Relaxed surfaces of CeHf3O8 (P1)

Miller indices refer to the conventional cell with roughly a = 5.2 Å, b = 5.2 Å, c = 5.3 Å, alpha = 91.4°, beta = 90.4°, gamma = 91.7°. A slab's termination, or an adsorbate's site, needn't be the most stable one. Unless it was free, the lattice is the bulk crystal's, which may come from another functional.

A (1-11) slab (16 Ce, 48 Hf and 128 O atoms), relaxed in r2SCAN with the first 80 atoms held:
192
Lattice="14.4058 0 0 6.9916 12.8687 0 0 0 27.8103" pbc="T T F"
O 5.27 1.072 11.849
O 12.473 1.072 11.849
O 8.766 7.506 11.849
O 15.969 7.506 11.849
O 1.399 0.66 11.929
O 8.602 0.66 11.929
O 4.895 7.095 11.929
O 12.098 7.095 11.929
O 7.248 4.32 12.26
O 14.451 4.32 12.26
O 10.744 10.754 12.26
O 17.947 10.754 12.26
Hf 7.063 2.114 12.666
Hf 14.266 2.114 12.666
Hf 10.558 8.548 12.666
Hf 17.761 8.548 12.666
Hf 5.366 5.253 12.803
Hf 12.569 5.253 12.803
Hf 8.834 5.596 12.835
Hf 16.037 5.596 12.835
Hf 8.861 11.687 12.803
Hf 16.064 11.687 12.803
Hf 12.33 12.031 12.835
Hf 19.533 12.031 12.835
Ce 3.474 2.248 12.904
Ce 10.677 2.248 12.904
Ce 6.97 8.682 12.904
Ce 14.173 8.682 12.904
O 3.356 4.554 12.965
O 10.559 4.554 12.965
O 6.852 10.989 12.965
O 14.055 10.989 12.965
O 3.498 0.098 13.601
O 10.701 0.098 13.601
O 6.993 6.532 13.601
O 14.196 6.532 13.601
O 5.5 3.157 13.674
O 12.703 3.157 13.674
O 8.996 9.592 13.674
O 16.199 9.592 13.674
O 6.513 0.564 13.912
O 13.716 0.564 13.912
O 1.44 2.489 13.899
O 8.643 2.489 13.899
O 10.009 6.999 13.912
O 17.212 6.999 13.912
O 4.936 8.924 13.899
O 12.139 8.924 13.899
O 5.149 5.415 14.904
O 12.352 5.415 14.904
O 8.645 11.849 14.904
O 15.848 11.849 14.904
O 8.481 5.003 14.983
O 15.684 5.003 14.983
O 11.977 11.438 14.983
O 19.18 11.438 14.983
O 3.631 2.228 15.315
O 10.834 2.228 15.315
O 7.127 8.663 15.315
O 14.33 8.663 15.315
Hf 3.446 0.022 15.72
Hf 10.649 0.022 15.72
Hf 6.942 6.457 15.72
Hf 14.145 6.457 15.72
Hf 1.749 3.161 15.857
Hf 8.952 3.161 15.857
Hf 5.217 3.505 15.889
Hf 12.42 3.505 15.889
Hf 5.245 9.596 15.857
Hf 12.448 9.596 15.857
Hf 8.713 9.939 15.889
Hf 15.916 9.939 15.889
Ce 7.06 0.156 15.958
Ce 14.263 0.156 15.958
O 6.942 2.463 16.019
O 14.145 2.463 16.019
Ce 10.556 6.591 15.958
Ce 17.759 6.591 15.958
O 10.438 8.897 16.019
O 17.641 8.897 16.019
O 8.757 11.227 8.346
O 12.257 11.927 8.48
O 12.532 9.335 8.726
O 8.96 3.115 8.835
O 16.092 3.128 8.802
O 5.173 9.47 8.801
O 12.19 2.867 8.927
O 4.921 2.76 8.998
O 8.252 8.812 8.974
O 15.829 9.222 8.958
O 7.508 0.024 9.118
O 14.374 0.257 9.08
O 10.839 6.321 9.075
O 3.564 6.462 9.103
O 10.692 0.237 9.38
O 14.215 6.617 9.424
Ce 10.469 10.865 9.363
O 6.906 6.447 9.505
Hf 7.154 10.508 9.488
Hf 13.928 10.712 9.52
Hf 3.458 4.076 9.641
Hf 10.7 4.139 9.597
Hf 5.464 0.731 9.695
O 3.4 0.323 9.769
Hf 12.641 0.977 9.799
Ce 7.065 4.242 9.824
Ce 14.331 4.331 9.823
Hf 9.071 7.278 9.84
Hf 16.211 7.431 9.781
Hf 5.212 7.688 9.849
Hf 12.414 7.697 9.849
Ce 17.763 10.704 9.79
Hf 1.615 1.243 9.864
Hf 8.924 1.223 9.863
O 10.599 8.608 10.493
O 19.728 11.709 10.525
O 7.123 2.203 10.558
O 14.27 2.284 10.606
O 9.073 5.207 10.634
O 16.24 5.258 10.601
O 17.829 8.632 10.593
O 5.05 4.621 10.832
O 12.306 4.668 10.817
O 15.81 11.118 10.766
O 12.757 11.702 10.816
O 10.264 2.6 10.881
O 2.801 2.718 10.94
O 6.428 9.007 10.885
O 13.696 9.053 10.854
O 8.475 10.941 10.893
O 6.825 10.845 16.648
O 1.875 1.12 16.698
O 10.64 4.307 16.733
O 3.381 4.414 16.663
O 5.404 7.493 16.707
O 12.585 7.526 16.724
O 14.1 10.835 16.668
O 9.096 1.055 16.75
O 4.984 0.547 16.885
O 8.574 6.871 16.918
O 15.665 6.919 16.94
O 12.167 0.761 16.993
O 6.487 4.887 16.977
O 13.507 4.851 17.045
O 9.878 11.354 16.995
O 17.186 11.378 16.995
O 15.808 3.402 17.885
O 19.304 9.699 17.905
O 12.152 9.842 17.9
O 8.334 9.326 18.033
O 7.056 0.151 18.135
O 4.934 2.971 18.087
O 8.791 3.243 18.123
O 15.685 9.413 18.096
O 17.862 6.617 18.229
O 0.036 0.052 18.263
O 10.732 6.497 18.308
Hf 5.259 1.006 18.836
Hf 8.668 1.212 18.84
Hf 1.557 1.531 18.797
Hf 10.319 4.543 18.784
Hf 13.955 10.847 18.83
Hf 3.289 4.321 18.868
Hf 16.023 7.419 18.875
Hf 8.805 7.467 18.855
Hf 5.112 7.869 18.87
Hf 12.298 8.056 18.867
Hf 6.786 10.695 18.867
Hf 12.558 0.881 18.977
O 3.268 0.418 19.061
Ce 6.753 4.396 19.124
O 6.847 6.843 19.053
Ce 17.483 10.646 19.066
Ce 10.271 10.936 19.145
Ce 14.13 4.521 19.18
O 13.928 6.773 19.167
O 10.614 1.327 19.363
O 15.717 11.869 19.543
O 14.051 2.184 19.574
O 12.021 4.13 19.599
O 12.372 11.91 19.628
O 19.423 11.866 19.555
O 6.982 2.072 19.734
O 16.1 5.478 19.659
O 10.446 8.588 19.682
O 8.852 5.45 19.755
O 17.576 8.557 19.78
O 2.675 2.795 19.934
O 4.919 5.004 19.863
O 13.539 9.252 19.914
O 8.39 11.261 19.938
O 6.147 9.204 19.982
